Relaxed structures: amorphous Hf90Ta10 oxide

A learned potential made each cell by melting and quenching, and DFT then relaxed it at 0 K.

A cell of the glass, with its volume free (Hf30O65Ta2), relaxed in r2SCAN+rVV10:
97
Lattice="10.5393 0 0 0 10.5393 0 0 0 10.5393" pbc="T T T"
O 1.987 3.881 0.028
Hf 8.014 3.315 0.265
O 3.895 0.568 0.487
Hf 3.663 5.111 0.52
Hf 0.698 5.472 0.488
Hf 9.1 7.917 0.528
O 0.422 8.804 0.501
Hf 5.315 8.43 0.566
O 9.426 1.926 0.903
Hf 4.876 2.204 1.008
O 1.302 1.079 1.096
Hf 2.027 9.659 1.221
O 6.919 1.928 1.323
O 6.84 7.328 1.512
O 2.203 6.382 1.568
Hf 8.264 0.227 1.743
O 9.73 6.314 1.72
O 6.237 9.901 1.733
O 7.127 4.327 1.883
O 3.624 3.492 2.013
O 0.422 4.101 2.064
O 3.917 8.729 2.058
O 8.858 8.846 2.315
O 4.433 6.136 2.435
Hf 0.204 2.134 2.672
Hf 6.438 5.971 2.829
O 1.494 8.582 2.953
O 9.996 0.326 3.087
O 5.173 1.769 3.087
Ta 2.898 7.151 3.249
Hf 4.973 10.224 3.253
O 3.039 0.537 3.366
O 9.107 3.114 3.515
Hf 9.941 5.202 3.507
O 7.485 0.846 3.56
Hf 7.079 2.858 3.565
Hf 3.459 2.721 3.897
O 1.498 5.98 3.905
Hf 10.177 8.936 3.909
O 5.511 4.189 4.094
O 7.978 5.494 4.134
O 1.47 2.416 4.174
O 3.647 8.859 4.437
O 9.845 7.046 4.52
O 6.041 6.986 4.718
O 5.86 9.88 5.021
O 3.571 6.548 5.129
O 8.467 9.017 5.113
Hf 2.634 10.523 5.319
O 0.015 4.472 5.35
Hf 7.727 0.322 5.478
O 3.211 4.071 5.486
O 0.844 9.602 5.509
O 3.922 1.61 5.596
O 7.015 2.402 5.581
Hf 8.047 7.032 5.613
Hf 5.038 5.17 5.736
Hf 1.698 5.453 5.888
O 9.568 1.03 5.967
Hf 4.9 8.298 5.977
Hf 10.527 2.732 6.466
O 1.649 1.312 6.59
O 6.747 5.56 6.792
O 3.704 9.592 6.988
O 1.484 6.977 7.072
O 9.156 6.491 7.165
O 6.682 8.14 7.153
Hf 3.201 2.639 7.274
O 4.919 3.863 7.329
O 7.029 0.477 7.354
O 9.027 3.663 7.425
O 1.503 3.901 7.388
Hf 0.227 10.344 7.414
O 4.378 6.901 7.539
Hf 6.432 2.427 7.579
O 9.245 9.257 7.844
O 4.751 1.471 8.137
O 10.423 1.566 8.425
Ta 9.158 5.216 8.499
Hf 6.22 6.521 8.541
Hf 2.629 7.6 8.517
O 1.735 9.584 8.497
Hf 7.492 9.546 8.668
O 2.482 1.725 9.03
Hf 3.64 10.536 9.012
O 7.329 2.34 9.297
O 7.521 5.049 9.409
O 5.516 9.528 9.399
O 7.503 7.666 9.581
O 2.31 6.086 9.677
O 10.065 6.52 9.69
O 9.944 3.984 9.977
Hf 0.817 2.299 10.055
O 4.954 6.564 10.171
O 3.243 8.77 10.22
O 4.955 3.746 10.336
O 8.36 9.884 10.471
